Relaxed structures from a DFT study of these cases, among others:
- an antiparallel bilayer of CdI2-type PbCl2 on InSe in AbbA BaC stacking; sites lettered from the bottom, anions in capitals, strained to a common lattice
- an antiparallel bilayer of CdI2-type PbCl2 on InSe in AbbA CbA stacking; sites lettered from the bottom, anions in capitals, strained to a common lattice
- an antiparallel bilayer of CdI2-type PbCl2 on InSe midway between AbbA BaC and AbbA CbA stacking; sites lettered from the bottom, anions in capitals, strained to a common lattice
- an antiparallel bilayer of CdI2-type PbCl2 on InSe in AbbA AcB stacking; sites lettered from the bottom, anions in capitals, strained to a common lattice
- an antiparallel bilayer of CdI2-type PbCl2 on InSe sliding from AbbA BaC to AbbA CbA stacking; sites lettered from the bottom, anions in capitals, strained to a common lattice
- an antiparallel bilayer of CdI2-type PbCl2 on InSe with its upper layer shifted 1/6 of the cell's long diagonal from AbbA AcB stacking; sites lettered from the bottom, anions in capitals, strained to a common lattice
- an antiparallel bilayer of CdI2-type PbCl2 on InSe with its upper layer shifted 5/12 of the cell's long diagonal from AbbA AcB stacking; sites lettered from the bottom, anions in capitals, strained to a common lattice
- an antiparallel bilayer of CdI2-type PbCl2 on InSe with its upper layer shifted 7/12 of the cell's long diagonal from AbbA AcB stacking; sites lettered from the bottom, anions in capitals, strained to a common lattice

They can include metastable forms, forms that only their symmetry keeps from distorting, and reference structures, such as a clean host or a free molecule. Many lattices were held, and may come from another functional.

A free-standing sheet (2 Cl, 2 In, 1 Pb and 2 Se atoms), relaxed in r2SCAN+rVV10:
7
Lattice="3.5254 -2.0354 0 3.5254 2.0354 0 0 0 26" pbc="T T F"
Se 0 0 6.821
In 2.35 0 8.065
In 2.35 0 10.856
Se 0 0 12.101
Cl 0 0 15.867
Pb 4.701 0 17.53
Cl 2.35 0 19.193

A free-standing sheet (2 Cl, 2 In, 1 Pb and 2 Se atoms), relaxed in r2SCAN+rVV10 with the layers' lateral shift held:
7
Lattice="3.5254 -2.0354 0 3.5254 2.0354 0 0 0 26" pbc="T T F"
Se 0.019 0 6.963
In 2.369 0 8.207
In 2.334 0 10.998
Se 7.03 0 12.242
Cl 1.185 0 15.711
Pb 5.87 0 17.373
Cl 3.521 0 19.036

A free-standing sheet (2 Cl, 2 In, 1 Pb and 2 Se atoms), relaxed in r2SCAN+rVV10:
7
Lattice="3.5254 -2.0354 0 3.5254 2.0354 0 0 0 26" pbc="T T F"
Se 0 0 7.208
In 2.35 0 8.452
In 2.35 0 11.243
Se 0 0 12.485
Cl 2.35 0 15.497
Pb 0 0 17.155
Cl 4.701 0 18.817

A free-standing sheet (2 Cl, 2 In, 1 Pb and 2 Se atoms), relaxed in r2SCAN+rVV10 with the layers' lateral shift held:
7
Lattice="3.5254 -2.0354 0 3.5254 2.0354 0 0 0 26" pbc="T T F"
Se 7.04 0 7.16
In 2.339 0 8.404
In 2.361 0 11.195
Se 0.011 0 12.438
Cl 2.933 0 15.53
Pb 0.589 0 17.189
Cl 5.291 0 18.852

A free-standing sheet (2 Cl, 2 In, 1 Pb and 2 Se atoms), relaxed in r2SCAN+rVV10 with the layers' lateral shift held:
7
Lattice="3.5254 -2.0354 0 3.5254 2.0354 0 0 0 26" pbc="T T F"
Se 7.048 0 7.13
In 2.348 0 8.374
In 2.354 0 11.165
Se 0.001 0 12.407
Cl 3.526 0 15.56
Pb 1.173 0 17.221
Cl 5.877 0 18.883

A free-standing sheet (2 Cl, 2 In, 1 Pb and 2 Se atoms), relaxed in r2SCAN+rVV10 with the layers' lateral shift held:
7
Lattice="3.5254 -2.0354 0 3.5254 2.0354 0 0 0 26" pbc="T T F"
Se 0.008 0 7.161
In 2.358 0 8.405
In 2.345 0 11.196
Se 7.041 0 12.439
Cl 4.119 0 15.527
Pb 1.758 0 17.188
Cl 6.462 0 18.851

A free-standing sheet (2 Cl, 2 In, 1 Pb and 2 Se atoms), relaxed in r2SCAN+rVV10:
7
Lattice="3.5254 -2.0354 0 3.5254 2.0354 0 0 0 26" pbc="T T F"
Se 0 0 7.216
In 2.35 0 8.459
In 2.35 0 11.25
Se 0 0 12.493
Cl 4.701 0 15.485
Pb 2.35 0 17.146
Cl 0 0 18.809

A free-standing sheet (2 Cl, 2 In, 1 Pb and 2 Se atoms), relaxed in r2SCAN+rVV10 with the layers' lateral shift held:
7
Lattice="3.5254 -2.0354 0 3.5254 2.0354 0 0 0 26" pbc="T T F"
Se 7.034 0 6.96
In 2.333 0 8.204
In 2.364 0 10.995
Se 0.019 0 12.239
Cl 5.866 0 15.714
Pb 3.532 0 17.377
Cl 1.178 0 19.04

A free-standing sheet (2 Cl, 2 In, 1 Pb and 2 Se atoms), relaxed in rev-vdW-DF2:
7
Lattice="3.5519 -2.0507 0 3.5519 2.0507 0 0 0 26" pbc="T T F"
Se 0 0 6.824
In 2.368 0 8.087
In 2.368 0 10.894
Se 0 0 12.159
Cl 0 0 15.858
Pb 4.736 0 17.52
Cl 2.368 0 19.181

A free-standing sheet (2 Cl, 2 In, 1 Pb and 2 Se atoms), relaxed in rev-vdW-DF2 with the layers' lateral shift held:
7
Lattice="3.5519 -2.0507 0 3.5519 2.0507 0 0 0 26" pbc="T T F"
Se 0.019 0 6.957
In 2.388 0 8.219
In 2.351 0 11.027
Se 7.082 0 12.291
Cl 1.194 0 15.714
Pb 5.914 0 17.375
Cl 3.548 0 19.036

A free-standing sheet (2 Cl, 2 In, 1 Pb and 2 Se atoms), relaxed in rev-vdW-DF2:
7
Lattice="3.5519 -2.0507 0 3.5519 2.0507 0 0 0 26" pbc="T T F"
Se 0 0 7.197
In 2.368 0 8.46
In 2.368 0 11.267
Se 0 0 12.53
Cl 2.368 0 15.508
Pb 0 0 17.166
Cl 4.736 0 18.826

A free-standing sheet (2 Cl, 2 In, 1 Pb and 2 Se atoms), relaxed in rev-vdW-DF2 with the layers' lateral shift held:
7
Lattice="3.5519 -2.0507 0 3.5519 2.0507 0 0 0 26" pbc="T T F"
Se 7.091 0 7.156
In 2.356 0 8.419
In 2.38 0 11.226
Se 0.013 0 12.489
Cl 2.956 0 15.532
Pb 0.593 0 17.19
Cl 5.331 0 18.851

A free-standing sheet (2 Cl, 2 In, 1 Pb and 2 Se atoms), relaxed in rev-vdW-DF2 with the layers' lateral shift held:
7
Lattice="3.5519 -2.0507 0 3.5519 2.0507 0 0 0 26" pbc="T T F"
Se 7.103 0 7.126
In 2.367 0 8.388
In 2.371 0 11.195
Se 0 0 12.459
Cl 3.554 0 15.562
Pb 1.181 0 17.222
Cl 5.921 0 18.883

A free-standing sheet (2 Cl, 2 In, 1 Pb and 2 Se atoms), relaxed in rev-vdW-DF2 with the layers' lateral shift held:
7
Lattice="3.5519 -2.0507 0 3.5519 2.0507 0 0 0 26" pbc="T T F"
Se 0.01 0 7.165
In 2.378 0 8.428
In 2.36 0 11.235
Se 7.091 0 12.498
Cl 4.151 0 15.519
Pb 1.771 0 17.179
Cl 6.51 0 18.84

A free-standing sheet (2 Cl, 2 In, 1 Pb and 2 Se atoms), relaxed in rev-vdW-DF2:
7
Lattice="3.5519 -2.0507 0 3.5519 2.0507 0 0 0 26" pbc="T T F"
Se 0 0 7.224
In 2.368 0 8.487
In 2.368 0 11.294
Se 0 0 12.556
Cl 4.736 0 15.471
Pb 2.368 0 17.131
Cl 0 0 18.791

A free-standing sheet (2 Cl, 2 In, 1 Pb and 2 Se atoms), relaxed in rev-vdW-DF2 with the layers' lateral shift held:
7
Lattice="3.5519 -2.0507 0 3.5519 2.0507 0 0 0 26" pbc="T T F"
Se 7.085 0 6.958
In 2.349 0 8.221
In 2.383 0 11.029
Se 0.022 0 12.293
Cl 5.91 0 15.711
Pb 3.559 0 17.373
Cl 1.187 0 19.034

A free-standing sheet (2 Cl, 2 In, 1 Pb and 2 Se atoms), relaxed in optB86b-vdW:
7
Lattice="3.5382 -2.0428 0 3.5382 2.0428 0 0 0 26" pbc="T T F"
Se 0 0 6.822
In 2.359 0 8.092
In 2.359 0 10.893
Se 0 0 12.164
Cl 0 0 15.844
Pb 4.718 0 17.513
Cl 2.359 0 19.18

A free-standing sheet (2 Cl, 2 In, 1 Pb and 2 Se atoms), relaxed in optB86b-vdW with the layers' lateral shift held:
7
Lattice="3.5382 -2.0428 0 3.5382 2.0428 0 0 0 26" pbc="T T F"
Se 0.023 0 6.958
In 2.382 0 8.228
In 2.339 0 11.028
Se 7.051 0 12.299
Cl 1.19 0 15.696
Pb 5.891 0 17.364
Cl 3.534 0 19.031

A free-standing sheet (2 Cl, 2 In, 1 Pb and 2 Se atoms), relaxed in optB86b-vdW:
7
Lattice="3.5382 -2.0428 0 3.5382 2.0428 0 0 0 26" pbc="T T F"
Se 0 0 7.19
In 2.359 0 8.46
In 2.359 0 11.261
Se 0 0 12.53
Cl 2.359 0 15.501
Pb 0 0 17.164
Cl 4.718 0 18.831

A free-standing sheet (2 Cl, 2 In, 1 Pb and 2 Se atoms), relaxed in optB86b-vdW with the layers' lateral shift held:
7
Lattice="3.5382 -2.0428 0 3.5382 2.0428 0 0 0 26" pbc="T T F"
Se 7.063 0 7.147
In 2.346 0 8.417
In 2.371 0 11.218
Se 0.013 0 12.488
Cl 2.944 0 15.527
Pb 0.591 0 17.191
Cl 5.311 0 18.858

A free-standing sheet (2 Cl, 2 In, 1 Pb and 2 Se atoms), relaxed in optB86b-vdW with the layers' lateral shift held:
7
Lattice="3.5382 -2.0428 0 3.5382 2.0428 0 0 0 26" pbc="T T F"
Se 7.075 0 7.116
In 2.358 0 8.386
In 2.362 0 11.187
Se 0 0 12.457
Cl 3.54 0 15.558
Pb 1.177 0 17.224
Cl 5.898 0 18.891

A free-standing sheet (2 Cl, 2 In, 1 Pb and 2 Se atoms), relaxed in optB86b-vdW with the layers' lateral shift held:
7
Lattice="3.5382 -2.0428 0 3.5382 2.0428 0 0 0 26" pbc="T T F"
Se 0.011 0 7.156
In 2.37 0 8.425
In 2.35 0 11.226
Se 7.063 0 12.496
Cl 4.135 0 15.515
Pb 1.764 0 17.181
Cl 6.485 0 18.848

A free-standing sheet (2 Cl, 2 In, 1 Pb and 2 Se atoms), relaxed in optB86b-vdW:
7
Lattice="3.5382 -2.0428 0 3.5382 2.0428 0 0 0 26" pbc="T T F"
Se 0 0 7.212
In 2.359 0 8.481
In 2.359 0 11.282
Se 0 0 12.551
Cl 4.718 0 15.471
Pb 2.359 0 17.137
Cl 0 0 18.803

A free-standing sheet (2 Cl, 2 In, 1 Pb and 2 Se atoms), relaxed in optB86b-vdW with the layers' lateral shift held:
7
Lattice="3.5382 -2.0428 0 3.5382 2.0428 0 0 0 26" pbc="T T F"
Se 7.055 0 6.96
In 2.337 0 8.229
In 2.377 0 11.03
Se 0.025 0 12.301
Cl 5.886 0 15.694
Pb 3.546 0 17.362
Cl 1.183 0 19.029

A free-standing sheet (2 Cl, 2 In, 1 Pb and 2 Se atoms), relaxed in LDA:
7
Lattice="3.4737 -2.0055 0 3.4737 2.0055 0 0 0 26" pbc="T T F"
Se 0 0 6.935
In 2.316 0 8.183
In 2.316 0 10.927
Se 0 0 12.178
Cl 0 0 15.768
Pb 4.632 0 17.414
Cl 2.316 0 19.055

A free-standing sheet (2 Cl, 2 In, 1 Pb and 2 Se atoms), relaxed in LDA with the layers' lateral shift held:
7
Lattice="3.4737 -2.0055 0 3.4737 2.0055 0 0 0 26" pbc="T T F"
Se 0.014 0 7.071
In 2.329 0 8.319
In 2.304 0 11.064
Se 6.932 0 12.314
Cl 1.164 0 15.618
Pb 5.786 0 17.263
Cl 3.471 0 18.904

A free-standing sheet (2 Cl, 2 In, 1 Pb and 2 Se atoms), relaxed in LDA:
7
Lattice="3.4737 -2.0055 0 3.4737 2.0055 0 0 0 26" pbc="T T F"
Se 0 0 7.326
In 2.316 0 8.574
In 2.316 0 11.319
Se 0 0 12.569
Cl 2.316 0 15.386
Pb 0 0 17.028
Cl 4.632 0 18.669

A free-standing sheet (2 Cl, 2 In, 1 Pb and 2 Se atoms), relaxed in LDA with the layers' lateral shift held:
7
Lattice="3.4737 -2.0055 0 3.4737 2.0055 0 0 0 26" pbc="T T F"
Se 6.937 0 7.275
In 2.306 0 8.523
In 2.326 0 11.268
Se 0.01 0 12.518
Cl 2.892 0 15.425
Pb 0.579 0 17.068
Cl 5.213 0 18.709

A free-standing sheet (2 Cl, 2 In, 1 Pb and 2 Se atoms), relaxed in LDA with the layers' lateral shift held:
7
Lattice="3.4737 -2.0055 0 3.4737 2.0055 0 0 0 26" pbc="T T F"
Se 6.946 0 7.247
In 2.315 0 8.495
In 2.318 0 11.24
Se 0 0 12.49
Cl 3.475 0 15.452
Pb 1.155 0 17.097
Cl 5.79 0 18.737

A free-standing sheet (2 Cl, 2 In, 1 Pb and 2 Se atoms), relaxed in LDA with the layers' lateral shift held:
7
Lattice="3.4737 -2.0055 0 3.4737 2.0055 0 0 0 26" pbc="T T F"
Se 0.009 0 7.289
In 2.325 0 8.537
In 2.309 0 11.282
Se 6.936 0 12.532
Cl 4.059 0 15.404
Pb 1.731 0 17.05
Cl 6.368 0 18.691

A free-standing sheet (2 Cl, 2 In, 1 Pb and 2 Se atoms), relaxed in LDA:
7
Lattice="3.4737 -2.0055 0 3.4737 2.0055 0 0 0 26" pbc="T T F"
Se 0 0 7.35
In 2.316 0 8.597
In 2.316 0 11.342
Se 0 0 12.592
Cl 4.632 0 15.352
Pb 2.316 0 16.999
Cl 0 0 18.639

A free-standing sheet (2 Cl, 2 In, 1 Pb and 2 Se atoms), relaxed in LDA with the layers' lateral shift held:
7
Lattice="3.4737 -2.0055 0 3.4737 2.0055 0 0 0 26" pbc="T T F"
Se 6.935 0 7.071
In 2.303 0 8.319
In 2.326 0 11.063
Se 0.014 0 12.314
Cl 5.783 0 15.618
Pb 3.478 0 17.264
Cl 1.16 0 18.905

A free-standing sheet (2 Cl, 2 In, 1 Pb and 2 Se atoms), relaxed in r2SCAN+rVV10 with the layers' lateral shift held:
7
Lattice="3.5254 -2.0354 0 3.5254 2.0354 0 0 0 26" pbc="T T F"
Se 3.523 2.013 7.065
In 2.348 -0.023 8.309
In 2.353 0.02 11.1
Se 3.527 -2.01 12.343
Cl 3.526 0.497 15.631
Pb 1.173 0.515 17.292
Cl 5.877 0.514 18.955
